Relaxed point defects in BeIn2O4 (Pnma)

Each is one defect in a periodic cell, named by the atoms that it adds and removes. Nearby atoms may have rearranged, and its site needn't be the most stable one. Unless it was free, the lattice is the bulk crystal's, which may come from another functional.

One interstitial In atom (Be12In25O48, charge +1), loosely relaxed in r2SCAN:
85
Lattice="0 -9.9313 0 -9.9338 0 0 0 0 -10.0379" pbc="T T T"
O -7.664 -9.106 -9.859
In -0.514 -9.109 -9.919
O -7.556 -5.813 -9.888
O -7.558 -2.466 -9.887
In -6.181 -7.438 -9.325
In -6.192 -4.141 -9.294
In -6.182 -0.845 -9.327
O -4.872 -9.108 -8.875
O -4.853 -5.796 -8.862
O -4.854 -2.484 -8.862
Be -1.69 -4.141 -8.793
O -0.171 -4.14 -8.757
Be -1.763 -7.287 -8.711
Be -1.76 -0.994 -8.709
O -0.203 -7.482 -8.528
O -0.202 -0.803 -8.521
In -8.901 -5.756 -8.155
In -8.899 -2.527 -8.153
In -8.631 -9.108 -7.761
O -7.49 -4.142 -7.567
O -7.419 -7.398 -7.529
O -2.592 -7.395 -7.46
O -2.51 -4.141 -7.481
O -7.42 -0.887 -7.527
O -2.592 -0.887 -7.46
In -3.969 -9.106 -6.877
In -3.963 -5.773 -6.869
In -3.964 -2.506 -6.868
O -5.154 -4.14 -6.364
O -5.104 -7.445 -6.272
Be -6.654 -4.14 -6.255
O -5.105 -0.834 -6.272
Be -6.601 -7.415 -6.193
O -9.797 -5.771 -6.198
O -9.796 -2.512 -6.196
Be -6.602 -0.864 -6.192
O -9.79 -9.107 -6.068
In -1.221 -7.426 -5.795
In -1.22 -0.859 -5.797
In -1.23 -4.143 -5.722
O -2.529 -9.108 -5.192
O -2.572 -2.499 -5.15
O -2.572 -5.783 -5.15
O -7.362 -7.459 -4.856
O -7.349 -4.138 -4.88
O -7.363 -0.815 -4.855
In -8.679 -5.77 -4.311
In -8.677 -2.507 -4.308
In -8.705 -9.104 -4.158
O -0.119 -7.398 -3.939
O -0.117 -0.882 -3.942
Be -3.244 -9.106 -3.827
Be -3.313 -5.741 -3.8
O -0.111 -4.139 -3.823
Be -3.315 -2.539 -3.802
O -4.734 -9.103 -3.681
O -4.817 -5.75 -3.698
O -4.818 -2.525 -3.699
In -5.928 -7.434 -3.181
In -5.927 -0.841 -3.179
In -6.031 -4.137 -3.098
O -7.212 -9.101 -2.554
O -2.403 -9.108 -2.486
O -7.426 -5.804 -2.542
O -2.487 -5.736 -2.478
O -2.488 -2.55 -2.479
O -7.426 -2.467 -2.54
In -1.114 -7.328 -2.121
In -1.115 -0.959 -2.126
O -9.58 -9.113 -1.764
In -0.976 -4.142 -1.825
Be -8.074 -9.107 -1.318
O -9.788 -5.856 -1.304
O -9.791 -2.426 -1.303
O -5.064 -7.438 -1.167
Be -8.262 -5.821 -1.237
Be -8.264 -2.456 -1.235
O -5.064 -0.839 -1.166
O -5.111 -4.137 -1.144
In -3.774 -9.105 -0.755
In -3.758 -5.77 -0.714
In -3.756 -2.505 -0.714
O -2.329 -7.44 -0.13
O -2.396 -4.141 -0.136
O -2.322 -0.831 -0.129

One interstitial In atom (Be12In25O48, charge +2, atomic moments summing to 0.7 μB), loosely relaxed in r2SCAN:
85
Lattice="0 -9.9313 0 -9.9338 0 0 0 0 -10.0379" pbc="T T T"
In -0.567 -9.109 -9.876
O -7.558 -5.818 -9.887
O -7.558 -2.462 -9.886
O -7.678 -9.106 -9.843
In -6.176 -7.435 -9.323
In -6.185 -4.142 -9.289
In -6.177 -0.848 -9.325
O -4.869 -9.108 -8.893
O -4.831 -5.802 -8.871
O -4.831 -2.48 -8.871
Be -1.69 -4.141 -8.788
O -0.169 -4.14 -8.755
Be -1.748 -7.277 -8.704
Be -1.747 -1.005 -8.701
O -0.189 -7.529 -8.554
O -0.189 -0.755 -8.548
In -8.892 -5.758 -8.156
In -8.892 -2.523 -8.156
In -8.593 -9.105 -7.751
O -7.489 -4.139 -7.571
O -7.41 -7.38 -7.526
O -2.577 -7.389 -7.462
O -2.507 -4.14 -7.476
O -7.411 -0.899 -7.527
O -2.579 -0.89 -7.461
In -3.967 -9.104 -6.896
In -3.959 -5.769 -6.864
In -3.959 -2.507 -6.863
O -5.153 -4.139 -6.375
O -5.089 -7.446 -6.279
Be -6.653 -4.139 -6.259
O -5.09 -0.831 -6.28
Be -6.584 -7.404 -6.194
O -9.807 -5.786 -6.211
O -9.805 -2.494 -6.21
Be -6.585 -0.873 -6.195
O -9.802 -9.106 -6.091
In -1.232 -7.43 -5.779
In -1.231 -0.852 -5.778
In -1.228 -4.14 -5.724
O -2.547 -9.106 -5.193
O -2.567 -5.786 -5.139
O -2.568 -2.493 -5.139
O -7.352 -7.457 -4.863
O -7.354 -4.138 -4.887
O -7.352 -0.818 -4.863
In -8.675 -5.768 -4.322
In -8.675 -2.507 -4.322
In -8.677 -9.105 -4.215
O -0.091 -7.421 -3.941
O -0.091 -0.857 -3.941
Be -3.262 -9.106 -3.827
Be -3.322 -5.742 -3.796
O -0.113 -4.138 -3.825
Be -3.324 -2.538 -3.797
O -4.824 -5.754 -3.692
O -4.826 -2.524 -3.694
O -4.748 -9.105 -3.63
In -5.947 -7.43 -3.171
In -5.948 -0.849 -3.17
In -6.039 -4.139 -3.102
O -7.279 -9.103 -2.549
O -2.398 -9.109 -2.498
O -7.438 -5.809 -2.544
O -2.494 -5.741 -2.466
O -7.438 -2.467 -2.543
O -2.496 -2.545 -2.467
In -1.12 -7.326 -2.152
In -1.121 -0.962 -2.155
In -0.968 -4.142 -1.817
O -9.652 -9.109 -1.658
Be -8.114 -9.106 -1.294
O -9.801 -5.872 -1.295
O -9.802 -2.409 -1.294
O -5.06 -7.431 -1.165
Be -8.27 -5.828 -1.236
Be -8.27 -2.45 -1.235
O -5.06 -0.851 -1.165
O -5.121 -4.14 -1.144
In -3.796 -9.108 -0.794
In -3.767 -5.766 -0.725
In -3.766 -2.515 -0.724
O -2.256 -7.549 -0.133
O -2.398 -4.143 -0.134
O -2.253 -0.733 -0.131

O in place of one Be atom (Be11In24O49, charge +2), loosely relaxed in r2SCAN:
84
Lattice="0 -9.9313 0 -9.9338 0 0 0 0 -10.0379" pbc="T T T"
O -7.53 -5.827 -9.881
O -7.527 -2.461 -9.882
In -6.197 -4.149 -9.298
In -6.132 -0.911 -9.263
In -6.133 -7.392 -9.237
O -4.92 -9.122 -8.909
O -4.814 -5.771 -8.871
O -4.81 -2.523 -8.873
Be -1.691 -7.461 -8.82
Be -1.687 -4.145 -8.796
Be -1.684 -0.825 -8.818
O -0.169 -7.465 -8.739
O -0.174 -4.14 -8.676
O -0.165 -0.816 -8.731
In -8.927 -5.802 -8.167
In -8.925 -2.481 -8.167
In -8.986 -9.104 -8.078
O -7.51 -7.528 -7.579
O -7.5 -4.139 -7.571
O -7.492 -0.732 -7.591
O -2.529 -7.469 -7.507
O -2.519 -4.145 -7.484
O -2.528 -0.821 -7.509
In -3.942 -9.112 -6.932
In -3.944 -5.787 -6.885
In -3.944 -2.503 -6.885
O -5.151 -7.461 -6.411
O -5.149 -4.145 -6.369
O -5.142 -0.831 -6.387
Be -6.656 -7.498 -6.258
Be -6.659 -4.141 -6.254
Be -6.645 -0.77 -6.256
O -9.886 -9.108 -6.165
O -9.795 -5.834 -6.171
O -9.787 -2.448 -6.167
In -1.186 -4.144 -5.785
In -1.272 -7.44 -5.743
In -1.267 -0.846 -5.744
O -2.56 -5.79 -5.168
O -2.555 -2.496 -5.169
O -2.616 -9.112 -5.148
O -7.341 -7.519 -4.853
O -7.363 -4.141 -4.868
O -7.333 -0.749 -4.84
In -8.748 -9.103 -4.361
In -8.707 -5.798 -4.278
In -8.705 -2.484 -4.27
O -0.118 -4.142 -3.862
Be -3.266 -9.12 -3.757
O -0.117 -7.474 -3.834
Be -3.274 -5.763 -3.801
Be -3.264 -2.535 -3.8
O -0.113 -0.805 -3.831
O -4.783 -5.774 -3.719
O -4.773 -2.537 -3.713
O -4.785 -9.122 -3.52
In -5.939 -7.397 -3.15
In -5.997 -4.155 -3.134
In -5.927 -0.919 -3.139
O -7.396 -5.833 -2.552
O -7.388 -2.458 -2.551
O -2.346 -9.12 -2.463
O -2.459 -5.768 -2.478
O -2.447 -2.524 -2.477
O -7.504 -9.117 -2.444
In -1.096 -7.364 -1.932
In -0.982 -4.146 -1.871
In -1.079 -0.926 -1.937
O -9.751 -5.818 -1.348
O -9.744 -2.469 -1.349
O -9.599 -9.052 -1.25
O -8.297 -8.598 -1.213
Be -8.232 -5.839 -1.231
O -5.099 -4.145 -1.162
Be -8.226 -2.437 -1.232
O -5.108 -7.439 -1.148
O -5.091 -0.867 -1.148
In -3.777 -9.113 -0.769
In -3.747 -5.781 -0.727
In -3.73 -2.518 -0.723
O -2.394 -7.471 -0.176
O -2.371 -4.151 -0.15
O -2.374 -0.817 -0.18
O -7.632 -9.093 -0.01

O in place of one Be atom (Be11In24O49, charge -2), loosely relaxed in r2SCAN:
84
Lattice="0 -9.9313 0 -9.9338 0 0 0 0 -10.0379" pbc="T T T"
O -7.525 -5.774 -9.914
O -7.535 -2.498 -9.895
O -7.393 -9.1 -9.776
In -6.178 -7.483 -9.325
In -6.193 -4.139 -9.326
In -6.176 -0.789 -9.325
O -4.721 -9.099 -8.866
O -4.842 -5.792 -8.892
O -4.859 -2.489 -8.882
Be -1.699 -7.432 -8.811
Be -1.661 -4.136 -8.802
Be -1.769 -0.879 -8.756
O -0.146 -4.135 -8.716
O -0.215 -7.389 -8.533
In -8.947 -9.138 -8.386
O -0.315 -0.936 -8.316
In -8.872 -5.782 -8.151
In -8.876 -2.507 -8.12
O -7.474 -7.34 -7.581
O -7.454 -4.141 -7.555
O -7.499 -0.919 -7.586
O -2.556 -7.447 -7.509
O -2.51 -4.134 -7.499
O -2.634 -0.83 -7.467
In -3.936 -5.803 -6.921
In -3.966 -2.476 -6.889
In -3.966 -9.108 -6.841
O -5.142 -7.44 -6.363
Be -6.663 -7.388 -6.282
O -5.118 -4.15 -6.346
Be -6.693 -0.884 -6.277
O -5.176 -0.832 -6.347
O -9.683 -9.092 -6.226
O -9.797 -5.732 -6.182
Be -6.633 -4.141 -6.239
O -9.775 -2.558 -6.132
In -1.12 -7.458 -5.88
In -1.1 -0.821 -5.904
In -1.237 -4.138 -5.724
O -2.453 -9.107 -5.208
O -2.565 -5.812 -5.188
O -2.552 -2.463 -5.18
O -7.354 -7.357 -4.917
O -7.342 -4.131 -4.871
O -7.38 -0.927 -4.913
In -8.692 -5.786 -4.288
In -8.672 -9.097 -4.248
In -8.717 -2.478 -4.232
O -0.127 -7.423 -3.928
O -0.132 -0.809 -3.882
O -4.646 -9.103 -3.76
Be -3.149 -9.118 -3.82
Be -3.281 -5.796 -3.818
O -0.121 -4.147 -3.834
Be -3.249 -2.462 -3.798
O -4.789 -5.8 -3.688
O -4.764 -2.487 -3.677
In -5.954 -7.498 -3.175
In -5.94 -0.788 -3.2
In -5.983 -4.143 -3.141
O -7.232 -9.12 -2.76
O -7.394 -5.782 -2.552
O -2.379 -9.121 -2.457
O -2.447 -5.75 -2.502
O -7.366 -2.5 -2.541
O -2.416 -2.472 -2.483
In -1.033 -7.353 -1.953
In -1 -4.091 -1.865
In -0.967 -0.789 -1.883
O -9.556 -8.812 -1.58
O -9.721 -2.452 -1.383
O -9.755 -5.734 -1.335
O -5.025 -7.452 -1.185
Be -8.238 -5.815 -1.25
O -5.068 -4.143 -1.175
Be -8.209 -2.446 -1.241
O -5.05 -0.829 -1.192
In -3.746 -2.484 -0.755
In -3.699 -9.12 -0.725
In -3.736 -5.793 -0.743
O -0.099 -9.525 -0.341
O -2.355 -7.407 -0.168
O -2.379 -4.14 -0.143
O -2.411 -0.912 -0.116

O in place of one Be atom (Be11In24O49, charge +1, atomic moments summing to 0.9 μB), loosely relaxed in r2SCAN:
84
Lattice="0 -9.9313 0 -9.9338 0 0 0 0 -10.0379" pbc="T T T"
O -7.708 -9.07 -9.952
O -7.536 -5.809 -9.882
O -7.53 -2.477 -9.893
In -6.152 -7.403 -9.265
In -6.192 -4.148 -9.298
In -6.151 -0.895 -9.316
O -4.918 -9.122 -8.92
O -4.822 -5.776 -8.87
O -4.819 -2.513 -8.879
Be -1.701 -7.455 -8.809
Be -1.687 -4.143 -8.796
Be -1.692 -0.825 -8.811
O -0.188 -7.447 -8.684
O -0.175 -4.137 -8.682
O -0.179 -0.825 -8.686
In -8.925 -5.792 -8.158
In -8.922 -2.48 -8.168
In -8.977 -9.099 -8.078
O -7.506 -7.488 -7.593
O -7.498 -4.131 -7.569
O -7.481 -0.758 -7.635
O -2.538 -7.471 -7.496
O -2.52 -4.147 -7.483
O -2.535 -0.825 -7.503
In -3.945 -9.115 -6.936
In -3.945 -5.796 -6.886
In -3.945 -2.497 -6.893
O -5.146 -7.467 -6.417
O -5.143 -4.146 -6.37
O -5.136 -0.831 -6.393
Be -6.656 -7.461 -6.281
Be -6.655 -4.143 -6.253
Be -6.647 -0.818 -6.305
O -9.81 -5.817 -6.168
O -9.805 -2.471 -6.175
O -9.839 -9.112 -6.145
In -1.207 -4.146 -5.764
In -1.242 -7.447 -5.742
In -1.24 -0.847 -5.746
O -2.568 -9.116 -5.163
O -2.573 -5.803 -5.161
O -2.567 -2.489 -5.164
O -7.355 -7.441 -4.908
O -7.359 -4.154 -4.875
O -7.356 -0.861 -4.933
In -8.683 -9.113 -4.329
In -8.699 -5.802 -4.279
In -8.694 -2.494 -4.289
O -0.12 -4.142 -3.858
Be -3.198 -9.121 -3.763
O -0.107 -7.475 -3.825
Be -3.295 -5.787 -3.793
Be -3.278 -2.511 -3.791
O -0.099 -0.814 -3.827
O -4.804 -5.809 -3.694
O -4.788 -2.519 -3.688
O -4.689 -9.124 -3.524
In -5.959 -0.869 -3.173
In -5.974 -7.462 -3.15
In -5.999 -4.161 -3.132
O -7.292 -9.159 -2.744
O -7.4 -2.493 -2.556
O -2.302 -9.115 -2.459
O -7.407 -5.821 -2.544
O -2.464 -5.772 -2.476
O -2.442 -2.499 -2.476
In -1.074 -7.365 -1.916
In -0.999 -4.135 -1.876
In -1.034 -0.898 -1.913
O -9.763 -5.796 -1.331
O -9.748 -2.472 -1.33
Be -8.242 -5.844 -1.23
O -5.094 -4.145 -1.16
Be -8.228 -2.457 -1.243
O -5.089 -0.863 -1.159
O -9.731 -9.031 -1.061
O -8.427 -8.561 -1.051
O -5.106 -7.441 -1.144
In -3.773 -9.111 -0.8
In -3.752 -5.784 -0.729
In -3.732 -2.506 -0.735
O -2.402 -7.458 -0.163
O -2.373 -0.812 -0.173
O -2.379 -4.143 -0.147

O in place of one Be atom (Be11In24O49, charge -1, atomic moments summing to 0.9 μB), loosely relaxed in r2SCAN:
84
Lattice="0 -9.9313 0 -9.9338 0 0 0 0 -10.0379" pbc="T T T"
O -7.545 -5.797 -9.911
O -7.537 -2.507 -9.89
O -7.391 -9.134 -9.698
In -6.186 -7.489 -9.313
In -6.212 -4.152 -9.32
In -6.166 -0.819 -9.292
O -4.709 -9.107 -8.891
O -4.851 -5.8 -8.885
O -4.848 -2.502 -8.873
Be -1.672 -7.446 -8.838
Be -1.671 -4.139 -8.8
Be -1.704 -0.863 -8.78
O -0.161 -4.149 -8.702
O -0.178 -7.47 -8.615
O -0.216 -0.883 -8.523
In -8.864 -9.142 -8.224
In -8.894 -5.805 -8.164
In -8.889 -2.513 -8.127
O -7.476 -4.156 -7.561
O -2.529 -7.433 -7.532
O -7.475 -7.345 -7.548
O -2.519 -4.131 -7.496
O -7.477 -0.962 -7.537
O -2.555 -0.847 -7.48
In -3.94 -9.108 -6.903
In -3.946 -5.8 -6.921
In -3.952 -2.482 -6.895
O -5.121 -7.459 -6.354
O -5.13 -4.145 -6.36
Be -6.638 -7.392 -6.263
Be -6.643 -4.144 -6.251
O -5.132 -0.823 -6.343
O -9.73 -9.111 -6.197
O -9.818 -5.752 -6.196
Be -6.647 -0.898 -6.248
O -9.812 -2.511 -6.145
In -1.166 -7.449 -5.858
In -1.163 -0.822 -5.811
In -1.241 -4.136 -5.736
O -2.506 -9.099 -5.204
O -2.585 -5.803 -5.188
O -2.57 -2.467 -5.163
O -7.352 -7.373 -4.904
O -7.356 -4.13 -4.88
O -7.359 -0.908 -4.891
In -8.651 -9.086 -4.283
In -8.698 -5.779 -4.307
In -8.708 -2.477 -4.26
O -0.137 -7.424 -3.944
Be -3.17 -9.102 -3.809
Be -3.329 -5.778 -3.832
O -0.129 -4.135 -3.847
Be -3.298 -2.484 -3.798
O -0.112 -0.785 -3.838
O -4.833 -5.799 -3.698
O -4.805 -2.496 -3.677
O -4.654 -9.108 -3.622
In -5.982 -7.486 -3.137
In -6.013 -4.146 -3.124
In -5.963 -0.808 -3.148
O -7.273 -9.128 -2.719
O -7.429 -5.794 -2.55
O -2.312 -9.094 -2.478
O -2.494 -5.727 -2.514
O -7.403 -2.505 -2.535
O -2.458 -2.494 -2.483
In -1.094 -7.322 -2.034
In -1.013 -4.114 -1.872
In -1.051 -0.886 -1.919
O -9.278 -8.478 -1.459
O -9.794 -5.768 -1.341
O -9.753 -2.477 -1.342
O -5.042 -7.443 -1.167
Be -8.269 -5.853 -1.242
O -5.081 -4.144 -1.164
Be -8.234 -2.463 -1.226
O -5.042 -0.841 -1.166
In -3.718 -9.108 -0.759
O -9.791 -9.458 -0.687
In -3.747 -5.791 -0.727
In -3.75 -2.491 -0.721
O -2.334 -7.43 -0.203
O -2.387 -4.139 -0.144
O -2.372 -0.857 -0.142

O in place of one In atom (Be12In23O49, charge +1, atomic moments summing to 1.7 μB), loosely relaxed in r2SCAN:
84
Lattice="0 -9.9313 0 -9.9338 0 0 0 0 -10.0379" pbc="T T T"
O -7.553 -5.769 -9.898
O -7.555 -2.503 -9.896
In -6.21 -7.445 -9.27
In -6.171 -4.136 -9.312
In -6.21 -0.827 -9.27
O -4.824 -9.103 -8.874
O -4.816 -5.79 -8.88
O -4.816 -2.483 -8.88
O -0.191 -7.94 -8.841
Be -1.806 -7.629 -8.822
Be -1.643 -4.138 -8.8
Be -1.806 -0.65 -8.821
O -0.19 -0.345 -8.834
O -0.117 -4.136 -8.645
O -9.528 -9.106 -8.38
In -8.796 -5.773 -8.09
In -8.797 -2.494 -8.09
O -2.471 -7.471 -7.484
O -7.383 -7.221 -7.54
O -7.428 -4.135 -7.547
O -2.5 -4.139 -7.497
O -7.385 -1.043 -7.54
O -2.472 -0.806 -7.483
In -3.969 -9.104 -6.876
In -3.937 -5.785 -6.91
In -3.938 -2.49 -6.91
O -5.084 -7.444 -6.3
O -5.098 -4.137 -6.319
O -5.085 -0.832 -6.299
Be -6.611 -7.384 -6.243
O -9.838 -5.826 -6.22
Be -6.606 -4.137 -6.233
O -9.84 -2.451 -6.219
Be -6.612 -0.888 -6.243
O -9.894 -9.104 -6.111
In -1.217 -4.14 -5.767
In -1.251 -7.45 -5.682
In -1.251 -0.827 -5.682
O -2.577 -5.792 -5.16
O -2.577 -2.484 -5.161
O -2.613 -9.104 -5.143
O -7.34 -7.428 -4.87
O -7.358 -4.139 -4.878
O -7.341 -0.849 -4.87
In -8.665 -9.105 -4.364
In -8.7 -5.795 -4.309
In -8.7 -2.482 -4.308
O -0.115 -4.139 -3.875
Be -3.285 -9.105 -3.758
O -0.091 -7.448 -3.842
Be -3.291 -5.782 -3.78
Be -3.291 -2.495 -3.781
O -0.092 -0.828 -3.84
O -4.801 -5.783 -3.657
O -4.801 -2.495 -3.654
O -4.781 -9.106 -3.574
In -5.994 -7.437 -3.127
In -6.008 -4.14 -3.114
In -5.995 -0.844 -3.127
O -7.412 -9.105 -2.619
O -2.413 -9.106 -2.466
O -7.44 -5.785 -2.544
O -2.441 -5.796 -2.472
O -7.441 -2.492 -2.544
O -2.441 -2.482 -2.473
In -1.025 -7.446 -1.914
In -1.008 -4.14 -1.888
In -1.027 -0.833 -1.914
O -9.724 -9.106 -1.358
Be -8.203 -9.104 -1.3
O -9.792 -5.814 -1.281
O -9.793 -2.465 -1.281
Be -8.269 -5.788 -1.227
O -5.078 -4.139 -1.16
Be -8.269 -2.487 -1.226
O -5.099 -7.419 -1.147
O -5.101 -0.856 -1.146
In -3.813 -9.105 -0.8
In -3.734 -5.783 -0.728
In -3.735 -2.493 -0.73
O -2.387 -7.468 -0.162
O -2.387 -0.808 -0.161
O -2.353 -4.139 -0.143
O -7.392 -9.101 -0.015

O in place of one In atom (Be12In23O49, charge -1), loosely relaxed in r2SCAN:
84
Lattice="0 -9.9313 0 -9.9338 0 0 0 0 -10.0379" pbc="T T T"
O -7.394 -9.089 -9.986
O -7.543 -2.554 -9.97
O -7.548 -5.791 -9.917
In -6.238 -7.471 -9.284
In -6.188 -4.138 -9.311
In -6.267 -0.806 -9.303
O -0.404 -1.459 -9.164
O -4.828 -5.786 -8.873
O -4.835 -2.473 -8.904
Be -1.75 -0.963 -8.857
O -4.832 -9.09 -8.848
Be -1.642 -4.123 -8.813
Be -1.745 -7.541 -8.739
O -0.156 -4.315 -8.599
O -0.164 -7.651 -8.47
In -8.905 -2.489 -8.176
In -8.795 -5.843 -8.069
O -9.736 -8.917 -7.921
O -7.478 -4.128 -7.575
O -2.542 -7.421 -7.452
O -7.292 -7.167 -7.491
O -2.541 -4.098 -7.519
O -7.355 -1.163 -7.542
O -2.489 -0.785 -7.489
In -3.959 -9.101 -6.888
In -3.988 -5.757 -6.895
In -3.959 -2.456 -6.925
O -9.926 -8.963 -6.408
Be -6.666 -4.088 -6.264
O -5.146 -4.096 -6.333
Be -6.623 -0.908 -6.254
Be -6.561 -7.376 -6.198
O -5.042 -7.446 -6.207
O -9.832 -5.817 -6.16
O -9.809 -2.436 -6.171
O -5.085 -0.812 -6.249
In -1.196 -4.109 -5.833
In -1.319 -7.365 -5.669
In -1.249 -0.825 -5.744
O -2.605 -5.713 -5.156
O -2.564 -2.475 -5.171
O -2.556 -9.09 -5.133
O -7.379 -4.103 -4.883
O -7.363 -0.809 -4.877
O -7.341 -7.432 -4.848
In -8.648 -9.086 -4.298
In -8.694 -5.775 -4.306
In -8.767 -2.453 -4.212
O -0.101 -7.478 -3.892
O -0.152 -4.167 -3.91
O -0.127 -0.715 -3.906
Be -3.302 -5.762 -3.774
Be -3.227 -2.463 -3.776
Be -3.238 -9.097 -3.739
O -4.808 -5.778 -3.679
O -4.743 -9.073 -3.598
O -4.73 -2.471 -3.632
In -5.968 -4.115 -3.167
In -5.951 -0.805 -3.173
In -5.98 -7.433 -3.101
O -7.391 -9.078 -2.578
O -7.423 -5.763 -2.555
O -7.305 -2.463 -2.604
O -2.448 -5.82 -2.474
O -2.389 -2.455 -2.459
O -2.404 -9.094 -2.433
In -1.011 -7.485 -1.902
In -1.024 -4.156 -1.925
O -9.637 -2.527 -1.707
In -0.957 -0.85 -1.677
O -9.714 -9.097 -1.353
O -9.777 -5.822 -1.352
Be -8.165 -2.513 -1.316
Be -8.19 -9.092 -1.219
Be -8.258 -5.789 -1.24
O -5.066 -4.154 -1.175
O -5.133 -0.826 -1.174
O -5.052 -7.392 -1.145
In -3.809 -9.088 -0.753
In -3.779 -2.463 -0.777
In -3.7 -5.775 -0.684
O -2.344 -4.11 -0.166
O -2.531 -0.757 -0.16
O -2.321 -7.442 -0.102

O in place of one In atom (Be12In23O49, charge -3), loosely relaxed in r2SCAN:
84
Lattice="0 -9.9313 0 -9.9338 0 0 0 0 -10.0379" pbc="T T T"
O -7.535 -5.791 -9.906
O -7.536 -2.503 -9.907
O -7.581 -9.117 -9.824
In -6.206 -7.464 -9.346
In -6.184 -4.145 -9.316
In -6.205 -0.827 -9.342
O -4.833 -9.109 -8.953
O -4.84 -5.801 -8.91
O -4.842 -2.486 -8.912
Be -1.662 -7.434 -8.843
O -0.155 -7.415 -8.769
Be -1.67 -4.143 -8.831
Be -1.666 -0.854 -8.845
O -0.16 -0.876 -8.77
O -0.161 -4.147 -8.728
In -8.907 -5.804 -8.164
In -8.91 -2.488 -8.166
In -8.953 -9.113 -8.143
O -7.486 -7.435 -7.604
O -7.487 -4.146 -7.585
O -7.489 -0.859 -7.604
O -2.493 -7.428 -7.523
O -2.512 -4.143 -7.524
O -2.495 -0.858 -7.525
In -3.892 -9.108 -6.994
In -3.929 -5.797 -6.932
In -3.932 -2.487 -6.934
O -5.106 -7.479 -6.487
O -5.108 -0.805 -6.488
O -5.151 -4.143 -6.411
O -0.036 -9.109 -6.346
Be -6.624 -7.39 -6.301
Be -6.626 -0.89 -6.302
O -9.825 -5.786 -6.233
Be -6.673 -4.142 -6.249
O -9.83 -2.499 -6.234
In -1.198 -4.145 -5.757
In -1.178 -7.486 -5.722
In -1.184 -0.797 -5.724
O -2.657 -9.11 -5.188
O -2.594 -5.77 -5.2
O -2.596 -2.518 -5.2
O -7.2 -7.139 -4.953
O -7.207 -1.115 -4.953
O -7.389 -4.132 -4.897
In -8.73 -5.869 -4.294
In -8.729 -2.404 -4.301
O -0.3 -7.264 -3.858
O -0.097 -4.139 -3.883
O -0.303 -1.014 -3.859
Be -3.355 -9.105 -3.816
Be -3.249 -5.756 -3.803
Be -3.253 -2.519 -3.803
O -4.876 -9.094 -3.66
O -4.752 -5.74 -3.666
O -4.757 -2.51 -3.667
In -6.006 -7.37 -3.224
In -6.029 -4.125 -3.175
In -6.015 -0.882 -3.224
O -2.496 -9.111 -2.523
O -2.442 -5.755 -2.479
O -7.422 -5.684 -2.536
O -7.423 -2.555 -2.538
O -2.445 -2.533 -2.481
O -7.731 -9.825 -2.387
O -7.73 -8.31 -2.35
In -0.992 -7.463 -1.924
In -0.989 -4.143 -1.923
In -0.994 -0.821 -1.925
O -9.766 -5.79 -1.312
O -9.768 -2.494 -1.309
O -5.088 -7.433 -1.203
Be -8.252 -5.786 -1.247
O -5.094 -4.14 -1.175
Be -8.255 -2.494 -1.246
O -5.094 -0.841 -1.204
Be -8.419 -9.101 -1.12
O -0.022 -9.109 -1.097
In -3.749 -9.105 -0.796
In -3.743 -5.789 -0.774
In -3.747 -2.488 -0.775
O -2.402 -7.438 -0.175
O -2.384 -4.14 -0.161
O -2.406 -0.844 -0.176

O in place of one In atom (Be12In23O49, charge -2, atomic moments summing to 0.9 μB), loosely relaxed in r2SCAN:
84
Lattice="0 -9.9313 0 -9.9338 0 0 0 0 -10.0379" pbc="T T T"
O -7.593 -9.106 -9.857
O -7.535 -5.783 -9.899
O -7.535 -2.497 -9.9
In -6.207 -7.451 -9.335
In -6.182 -4.14 -9.289
In -6.208 -0.83 -9.336
O -4.855 -9.107 -8.954
O -4.841 -5.806 -8.914
O -4.842 -2.473 -8.913
Be -1.668 -7.436 -8.84
O -0.157 -7.422 -8.777
Be -1.675 -4.14 -8.833
O -0.158 -0.861 -8.777
Be -1.67 -0.845 -8.84
O -0.166 -4.14 -8.721
In -8.915 -5.801 -8.165
In -8.915 -2.48 -8.167
In -8.955 -9.108 -8.117
O -7.488 -7.445 -7.603
O -7.496 -4.14 -7.575
O -7.489 -0.834 -7.602
O -2.495 -7.431 -7.519
O -2.514 -4.139 -7.524
O -2.497 -0.849 -7.52
In -3.89 -9.106 -6.991
In -3.923 -5.798 -6.934
In -3.925 -2.481 -6.932
O -5.103 -7.478 -6.464
O -5.106 -0.802 -6.463
O -5.146 -4.14 -6.435
O -0.034 -9.106 -6.327
Be -6.624 -7.401 -6.3
Be -6.627 -0.871 -6.298
O -9.817 -5.794 -6.221
Be -6.664 -4.139 -6.248
O -9.816 -2.484 -6.223
In -1.185 -4.139 -5.779
In -1.177 -7.488 -5.714
In -1.178 -0.791 -5.716
O -2.652 -9.107 -5.18
O -2.563 -5.771 -5.203
O -2.564 -2.506 -5.202
O -7.208 -7.171 -4.942
O -7.372 -4.135 -4.885
O -7.215 -1.084 -4.939
In -8.716 -5.853 -4.303
In -8.715 -2.421 -4.305
O -0.098 -4.139 -3.88
Be -3.358 -9.106 -3.819
O -0.25 -7.299 -3.838
Be -3.226 -5.739 -3.814
Be -3.228 -2.54 -3.814
O -0.25 -0.979 -3.84
O -4.89 -9.103 -3.675
O -4.729 -5.707 -3.695
O -4.731 -2.567 -3.697
In -5.945 -7.338 -3.279
In -5.944 -0.936 -3.279
In -6.036 -4.139 -3.151
O -2.517 -9.11 -2.519
O -2.44 -5.755 -2.48
O -7.406 -5.74 -2.531
O -7.405 -2.531 -2.535
O -2.441 -2.53 -2.48
O -7.752 -9.791 -2.401
O -7.755 -8.41 -2.398
In -1.036 -7.444 -1.918
In -0.985 -4.143 -1.906
In -1.036 -0.842 -1.919
O -9.76 -5.795 -1.316
O -9.759 -2.489 -1.319
O -5.129 -7.441 -1.231
Be -8.249 -5.78 -1.238
O -5.104 -4.14 -1.166
Be -8.247 -2.498 -1.241
O -5.13 -0.837 -1.232
Be -8.505 -9.104 -1.059
O -0.066 -9.109 -1.124
In -3.771 -9.107 -0.793
In -3.753 -5.788 -0.771
In -3.755 -2.49 -0.771
O -2.426 -7.438 -0.169
O -2.39 -4.14 -0.164
O -2.426 -0.844 -0.17
